Relaxed point defects in Hf3Pd12Zn (P4/mmm)

Each is one defect in a periodic cell, named by the atoms that it adds and removes. Nearby atoms may have rearranged, and its site needn't be the most stable one. Unless it was free, the lattice is the bulk crystal's, which may come from another functional.

One interstitial N atom (Hf6NPd24Zn2), relaxed in r2SCAN with the lattice free:
33
Lattice="-4.0009 -4.0122 0 -4.0009 0 15.739 0 -0.0001 -31.4779" pbc="T T T"
Pd -3.999 -2.014 -21.681
Pd -1.998 -0.008 -21.72
Hf -0.009 -0.008 -19.823
Pd -3.999 -2.014 -17.759
Pd -1.998 -0.008 -17.757
Pd -5.999 -2.023 -15.8
Pd -3.999 -2.014 -13.842
Pd -1.998 -0.008 -13.823
Pd -5.999 -2.103 -11.858
Pd -1.998 -1.926 -11.858
Hf -3.911 -0.008 -11.697
Hf -0.085 -0.008 -11.697
Pd -3.999 -2.014 -9.775
Pd -1.998 -0.008 -9.772
Pd -5.999 -2.071 -7.85
Pd -1.998 -1.957 -7.85
Zn -3.961 -0.008 -7.816
Zn -0.035 -0.008 -7.816
Pd -3.999 -2.014 -5.942
Pd -1.998 -0.008 -5.92
Pd -5.999 -2.008 -3.978
Pd -3.999 -2.014 -2.02
Pd -1.998 -0.008 -2.02
Pd -5.999 -2.006 -0.061
Hf -3.999 -0.008 -0.065
Pd -3.999 -2.014 1.897
Pd -1.998 -0.008 1.852
N -1.998 -0.008 4.141
Pd -3.999 -2.014 5.964
Pd -1.998 -0.008 6.176
Hf -3.987 -0.008 11.655
Pd -5.999 -2.021 11.76
Hf -3.998 -0.008 15.674
